Relaxed crystal structures

Cs2VI6 (I4/mmm), relaxed in r2SCAN+rVV10:
{"group": "I4/mmm", "cell": {"a": 8.275, "c": 10.638}, "sites": [["Cs", "4d", 0, 0.5, 0.25], ["V", "2a", 0, 0, 0], ["I", "4e", 0, 0, 0.2498], ["I", "8h", 0.2368, 0.2368, 0]]}

CsVI3 (P63/mmc), relaxed in PBE+U:
{"group": "P6_3/mmc", "cell": {"a": 8.359, "c": 6.989}, "sites": [["Cs", "2d", "1/3", "2/3", 0.75], ["V", "2a", 0, 0, 0], ["I", "6h", 0.1594, 0.3188, 0.25]]}

CsV2OSe2 (P4/mmm), relaxed in r2SCAN+rVV10:
{"group": "P4/mmm", "cell": {"a": 4.012, "c": 7.859}, "sites": [["Cs", "1b", 0, 0, 0.5], ["V", "2f", 0, 0.5, 0], ["Se", "2h", 0.5, 0.5, 0.2176], ["O", "1a", 0, 0, 0]]}

CsV2NSe2 (P4/mmm), relaxed in r2SCAN+rVV10:
{"group": "P4/mmm", "cell": {"a": 3.966, "c": 7.862}, "sites": [["Cs", "1b", 0, 0, 0.5], ["V", "2f", 0, 0.5, 0], ["Se", "2h", 0.5, 0.5, 0.2183], ["N", "1a", 0, 0, 0]]}

CsV2HSe2 (P4/mmm), relaxed in r2SCAN+rVV10:
{"group": "P4/mmm", "cell": {"a": 3.968, "c": 7.922}, "sites": [["Cs", "1b", 0, 0, 0.5], ["V", "2f", 0, 0.5, 0], ["Se", "2h", 0.5, 0.5, 0.2157], ["H", "1a", 0, 0, 0]]}

CsV2HS2 (P4/mmm), relaxed in r2SCAN+rVV10:
{"group": "P4/mmm", "cell": {"a": 3.869, "c": 7.569}, "sites": [["Cs", "1b", 0, 0, 0.5], ["V", "2f", 0, 0.5, 0], ["S", "2h", 0.5, 0.5, 0.2099], ["H", "1a", 0, 0, 0]]}

CsVS2 (Immm), no spin, relaxed in r2SCAN+rVV10:
{"group": "Immm", "cell": {"a": 7.218, "b": 11.672, "c": 5.509}, "sites": [["Cs", "4g", 0, 0.3309, 0], ["V", "4i", 0, 0, 0.248], ["S", "4e", 0.2445, 0, 0], ["S", "4h", 0, 0.1502, 0.5]]}

CsV2OS2 (P4/mmm), relaxed in r2SCAN+rVV10:
{"group": "P4/mmm", "cell": {"a": 3.954, "c": 7.467}, "sites": [["Cs", "1b", 0, 0, 0.5], ["V", "2f", 0, 0.5, 0], ["S", "2h", 0.5, 0.5, 0.2117], ["O", "1a", 0, 0, 0]]}

CsV2HS2 (Cmcm), relaxed in r2SCAN+rVV10:
{"group": "Cmcm", "cell": {"a": 9.148, "b": 11.699, "c": 5.86}, "sites": [["Cs", "4c", 0.5, 0.1609, 0.25], ["V", "8e", 0.3633, 0.5, 0], ["H", "4c", 0.5, 0.5354, 0.25], ["S", "8g", 0.2377, 0.3886, 0.25]]}

CsV2HS2 (P-3m1), relaxed in r2SCAN+rVV10:
{"group": "P-3m1", "cell": {"a": 3.594, "c": 9.917}, "sites": [["Cs", "1b", 0, 0, 0.5], ["V", "2d", "1/3", "2/3", 0.114], ["S", "2d", "1/3", "2/3", 0.7649], ["H", "1a", 0, 0, 0]]}
